Relaxed structures from a DFT study of interstitial C in HfO2 (P21/c)

They can include metastable forms and reference structures, such as a clean host or a free molecule. Learned potentials proposed many of the starting structures, and made any amorphous part.

A periodic cell (CHf48O96, charge -3, net moment 1 μB), relaxed in HSE06:
145
Lattice="-4.2489 10.3633 -5.2169 4.2489 10.3633 5.2169 11.0918 -5.1816 -5.2374" pbc="T T T"
Hf 7.71 5.422 -8.921
O 6.127 6.525 -7.942
O 6.629 3.85 -7.718
O 6.644 9.051 -7.722
O 8.498 0.885 -7.053
O 8.451 6.084 -7.06
O 8.528 11.272 -7.076
O 3.285 5.901 -7.049
Hf 5.071 4.968 -6.743
Hf 4.951 10.106 -6.598
Hf 2.205 7.506 -6.374
Hf 7.314 2.384 -6.318
Hf 7.259 7.586 -6.315
O 4.057 8.304 -6.323
O 9.026 -1.671 -6.006
O 3.92 3.432 -6.039
O 8.997 3.486 -6.037
O 9.027 8.643 -6.045
O -1.214 8.664 -6.023
O 5.744 1.253 -5.36
O 0.601 6.421 -5.366
O 10.869 6.46 -5.363
O 0.583 11.637 -5.405
O 10.857 11.616 -5.351
O 10.845 -3.899 -5.32
O 10.832 1.26 -5.343
O 5.769 6.393 -5.328
O 5.777 11.661 -5.338
O 6.217 3.908 -5.11
O 1.132 9.056 -5.138
O 6.298 9.083 -5.119
O 2.963 6.787 -4.55
O 3.899 9.967 -4.586
O 8.043 1.739 -4.432
O 8.075 6.892 -4.435
O -2.174 12.083 -4.414
O 8.071 12.058 -4.438
O 2.82 12.246 -4.376
Hf 9.806 2.793 -4.176
Hf 9.778 7.985 -4.169
Hf 9.752 -2.315 -4.099
Hf 4.659 2.805 -4.141
Hf -0.466 8.017 -4.136
Hf 4.568 8.032 -4.142
Hf -0.418 13.119 -4.131
Hf 4.616 13.151 -4.146
Hf 9.761 13.16 -4.143
Hf 6.877 0.233 -3.716
Hf 11.995 0.254 -3.738
Hf 1.759 5.4 -3.719
Hf 6.879 5.403 -3.712
Hf 12 5.383 -3.715
Hf 2.068 10.374 -3.681
Hf 6.852 10.566 -3.724
Hf 11.998 10.57 -3.717
Hf 6.873 15.739 -3.735
O 8.589 -0.803 -3.417
O 3.479 4.294 -3.424
O 8.603 4.306 -3.428
O -1.724 9.48 -3.43
O 8.612 9.5 -3.438
O 3.494 14.722 -3.437
O 8.597 14.671 -3.443
O 5.291 1.33 -2.761
O 0.209 6.527 -2.777
O 10.447 6.515 -2.756
O 5.305 16.881 -2.768
O 10.439 1.354 -2.727
O 5.344 6.507 -2.719
C 3.048 8.627 -2.659
O 0.208 11.699 -2.712
O 5.317 11.701 -2.715
O 10.435 11.69 -2.74
O 5.788 -1.334 -2.528
O 0.667 3.835 -2.499
O 5.785 3.846 -2.507
O 10.913 3.856 -2.512
O 10.914 9.029 -2.516
O 0.498 9.075 -2.522
O 5.851 9.072 -2.516
O 0.704 14.214 -2.507
O 5.769 14.192 -2.516
O 2.631 11.309 -1.891
O 2.496 0.865 -1.815
O 7.559 0.876 -1.802
O 2.462 5.966 -1.796
O 7.641 6.061 -1.821
O 12.747 6.096 -1.807
O 7.628 11.24 -1.826
O 2.516 16.433 -1.821
Hf 9.34 4.955 -1.553
Hf 9.333 10.15 -1.555
Hf 4.239 -0.209 -1.526
Hf -0.85 5.012 -1.51
Hf 4.206 4.976 -1.534
Hf 4.27 10.092 -1.514
Hf -0.923 10.183 -1.538
Hf -0.888 15.308 -1.541
Hf 4.223 15.325 -1.536
Hf 1.547 7.732 -1.246
Hf 1.334 2.384 -1.072
Hf 6.408 2.389 -1.075
Hf 11.554 2.363 -1.113
Hf 6.432 7.551 -1.117
Hf 11.574 7.578 -1.094
Hf 1.352 12.698 -1.143
Hf 6.438 12.729 -1.096
Hf 1.333 17.915 -1.075
O 3.059 3.436 -0.818
O 8.161 3.459 -0.827
O 13.252 3.484 -0.766
O 8.163 8.644 -0.828
O 3.047 13.842 -0.802
O 2.926 9.007 -0.41
O 9.999 6.447 -0.151
O 4.852 6.473 -0.124
O 4.898 11.624 -0.078
O 0.257 3.932 0.119
O 10.459 3.925 0.089
O 5.338 3.967 0.098
O 0.223 9.141 0.106
O 5.383 9.078 0.118
O 10.466 9.118 0.091
O 0.259 14.286 0.101
O 5.362 14.274 0.107
O 0.231 19.472 0.123
O 2.117 6.898 0.742
O 7.186 6.902 0.772
O 12.284 6.931 0.818
O 2.106 12.032 0.764
O 7.199 12.068 0.792
O 2.074 17.255 0.791
Hf 8.902 7.996 1.056
Hf 3.79 13.163 1.084
Hf 3.777 8.013 1.155
Hf 6.008 5.409 1.509
Hf 6.013 10.586 1.529
O 2.631 4.297 1.797
O 7.723 9.484 1.794
O 2.609 14.659 1.813
O 2.552 9.429 1.987
O 4.462 6.508 2.517
O 4.432 11.69 2.51
O 4.924 9.038 2.743
Hf 3.35 10.155 3.747

A periodic cell (CHf48O96, charge -4), relaxed in HSE06:
145
Lattice="-4.2489 10.3633 -5.2169 4.2489 10.3633 5.2169 11.0918 -5.1816 -5.2374" pbc="T T T"
Hf 7.844 5.387 -9.12
O 6.182 6.486 -7.967
O 6.617 3.818 -7.7
O 6.674 9.009 -7.73
O 8.48 0.885 -7.054
O 8.501 6.014 -7.095
O 3.352 6.071 -7.028
O 8.464 11.237 -7.035
Hf 5.097 10.128 -6.762
Hf 5.071 4.924 -6.729
Hf 7.335 7.5 -6.363
Hf 7.269 2.373 -6.293
Hf 2.145 7.599 -6.313
O -0.733 8.33 -6.118
O 9.038 8.631 -6.054
O 8.99 -1.704 -6.044
O 3.847 3.461 -5.981
O 9.005 3.47 -6.038
O 3.911 8.632 -6.036
O 10.825 1.263 -5.371
O 5.742 6.416 -5.355
O 10.849 6.43 -5.351
O 5.724 11.622 -5.36
O 10.74 -3.876 -5.34
O 5.73 1.226 -5.341
O 0.685 6.358 -5.286
O 10.867 11.644 -5.329
O 0.595 11.678 -5.306
O 6.17 3.88 -5.078
O 6.221 9.079 -5.142
O 1.23 9.127 -5.017
O 11.18 14.207 -5.044
O 8.059 6.842 -4.468
O 8.033 12.046 -4.501
O 8.06 1.704 -4.433
O 2.943 6.902 -4.403
O 2.936 12.093 -4.418
O -2.243 12.275 -4.282
Hf 9.804 -2.409 -4.154
Hf 9.757 2.8 -4.158
Hf 4.641 7.981 -4.153
Hf 9.759 7.985 -4.171
Hf 4.643 13.199 -4.151
Hf 4.427 2.62 -4.052
Hf -0.331 7.96 -4.102
Hf 9.715 13.136 -4.126
Hf -0.454 13.238 -4.081
Hf 6.857 10.567 -3.758
Hf 6.884 0.18 -3.69
Hf 11.977 0.185 -3.72
Hf 1.778 5.35 -3.691
Hf 6.827 5.352 -3.718
Hf 12.01 5.397 -3.694
Hf 1.772 10.599 -3.686
Hf 12.009 10.647 -3.749
Hf 6.865 15.778 -3.686
O -1.546 9.49 -3.461
O 8.623 -0.872 -3.422
O 3.49 4.309 -3.41
O 8.563 4.29 -3.415
O 8.561 9.444 -3.443
O 3.507 9.516 -3.415
O 8.523 14.627 -3.378
O 3.449 14.684 -3.41
O 10.425 1.333 -2.755
O 5.296 11.692 -2.765
O 5.423 1.304 -2.72
O 0.223 6.501 -2.707
O 5.313 6.523 -2.749
O 10.41 6.516 -2.734
O 0.198 11.703 -2.703
O 10.416 11.677 -2.736
O 5.278 16.873 -2.722
O 5.868 -1.371 -2.558
O 2.978 1.715 -2.498
O 0.664 3.83 -2.515
O 10.874 3.858 -2.522
O 0.701 9.028 -2.462
O 5.799 9.038 -2.514
O 10.888 9.033 -2.526
O 0.678 14.211 -2.469
O 5.743 14.23 -2.532
O 5.777 3.847 -2.442
O 7.673 11.298 -2
O 7.668 0.883 -1.799
O 2.517 6.058 -1.81
O 7.619 6.075 -1.831
O 12.748 6.061 -1.829
O 2.504 11.24 -1.788
O 2.462 16.477 -1.808
Hf 9.328 10.153 -1.561
Hf 3.943 -0.065 -1.473
Hf -0.889 4.931 -1.521
Hf 4.233 4.956 -1.502
Hf 9.321 4.979 -1.543
Hf -0.898 10.143 -1.528
Hf 4.226 10.147 -1.51
Hf -0.856 15.408 -1.505
Hf 4.163 15.367 -1.536
Hf 6.411 12.704 -1.168
Hf 1.488 2.198 -1.109
Hf 6.433 2.359 -1.098
Hf 11.567 2.393 -1.126
Hf 1.32 7.539 -1.084
Hf 6.449 7.584 -1.097
Hf 11.558 7.551 -1.108
Hf 1.314 12.745 -1.073
C 1.856 -0.008 -1.044
Hf 1.55 18.341 -0.998
O 8.146 3.48 -0.807
O 13.234 3.501 -0.823
O 3.032 8.64 -0.832
O 8.144 8.691 -0.789
O 3.022 13.851 -0.81
O 3.043 3.554 -0.701
O 4.89 6.469 -0.156
O 4.811 11.662 -0.159
O 9.968 6.446 -0.121
O 0.208 3.95 0.111
O 10.455 3.938 0.094
O 5.374 3.961 0.146
O 0.228 9.105 0.119
O 5.35 9.133 0.085
O 10.468 9.099 0.08
O 5.377 14.242 0.102
O 0.244 14.3 0.124
O 7.242 11.764 0.422
O 2.021 6.9 0.791
O 7.188 6.932 0.791
O 12.277 6.908 0.791
O 2.047 12.114 0.811
O 2.102 17.387 0.839
Hf 3.763 7.953 1.051
Hf 8.921 8.021 1.11
Hf 3.801 13.181 1.073
Hf 5.99 5.461 1.549
Hf 6.018 10.582 1.633
O 2.61 4.357 1.844
O 2.587 9.489 1.785
O 2.62 14.716 1.773
O 7.719 9.489 1.854
O 4.337 6.415 2.383
O 4.391 11.698 2.436
O 4.809 8.877 2.581
Hf 3.47 10.164 3.697
